Tl3SO4F (P-43m)

Tl3SO4F was modelled from Cs3SO4F (P-43m; itself a constructed crystal) by replacing Cs by Tl.

How was it computed?
HSE06: hybrid DFT (VASP), gave the structure
r2SCAN: meta-GGA DFT (VASP), relaxed for itself
SevenNet-l3i5: machine-learned potential, relaxed for itself
mBJ: DFT with a model potential (VASP), at the HSE06 geometry

Computing times, on virtual CPUs of a shared Intel Xeon server
Method | k-points | One run
HSE06 (VASP) | 3×3×3 | 7.7 min on 2 CPUs
r2SCAN (VASP) | 5×5×5 | 3 min on 1 CPU
mBJ (VASP) | 5×5×5 | 1.9 min on 1 CPU
DSH (VASP) | 3×3×3 | 2.1 min on 6 CPUs
HSE06+BSE (VASP) | 5×5×5 | 8.4 min on 16 CPUs
SevenNet-l3i5 | n/a | under 1 s on 1 CPU
One run is the wall time to compute the 9-atom cell from scratch, at fixed geometry with those k-points, plus any analysis of its bands, orbitals and charges, which differs between methods. One run of DSH (VASP) leaves out the run for its permittivity. Semilocal runs correct the energies, forces and stresses of HSE06 (VASP) for a coarse k-mesh, and a single run's time leaves them out. The time of a method with +BSE in its name includes its semilocal bands and screening, but not the run whose gap it borrows.

Spin-orbit coupling is left out of the properties listed below, though the crystal holds Tl. The formation energy's elemental references include the S8 molecule. The HSE06 k-mesh is coarse, which can put its gap about 0.05 eV off.

Where are the atoms?
The crystal is cubic, P-43m (No. 215), with a = 5.648 Å. Its sites are O 4e (0.151, 0.151, 0.151); F 1b (1/2, 1/2, 1/2); S 1a (0, 0, 0); Tl 3c (0, 1/2, 1/2). Tl has 2 F at 2.82 and 4 O at 2.92 Å; S has 4 O at 1.47 Å.

What is known of its stability?
At 0 K, HSE06 finds it unstable, with imaginary vibration at the zone centre (down to 66i cm⁻¹).

What does the calculation predict?
Band gap (eV): HSE06 gives 3.49, r2SCAN gives 2.73, mBJ gives 3.83
Formation energy (eV/atom): HSE06 gives −1.432, r2SCAN gives −1.493, SevenNet-l3i5 gives −1.373
Volume per atom (Å³): HSE06 gives 20.02, r2SCAN gives 19.24, SevenNet-l3i5 gives 20.62
Bulk modulus (GPa): SevenNet-l3i5 gives 28
Harmonic-mean electron mass (m_e): r2SCAN gives 0.321, mBJ gives 0.383
Harmonic-mean hole mass (m_e): r2SCAN gives 0.98, mBJ gives 1.24
Highest TO phonon at Γ (cm⁻¹): HSE06 gives 1055, r2SCAN gives 1014, SevenNet-l3i5 gives 946

In HSE06 the gap is indirect. Excitons were added by the Bethe-Salpeter equation (HSE06+BSE, in VASP), on r2SCAN bands moved rigidly to the gap of HSE06. In tests, such excitons' binding energies lay 10 to 90% above those of published calculations. The ions are held still. In a polar crystal their screening weakens the real binding, at times severalfold if it is well under 1 eV. The equation's k-mesh and limited bands can put its refractive index 5% off, or 10% near the absorption edge. HSE06's gap is often 1 to 3 eV too narrow in a wide-gap crystal, and about 1 eV in a thin film, which puts the excitons too low by as much, and an index up to 15% too high. In HSE06+BSE, the lowest direct exciton's binding energy is 0.66 eV and the mean refractive index at 589 nm is 2.15. The binding energy counts from the smallest direct gap, and that exciton is dark or weak.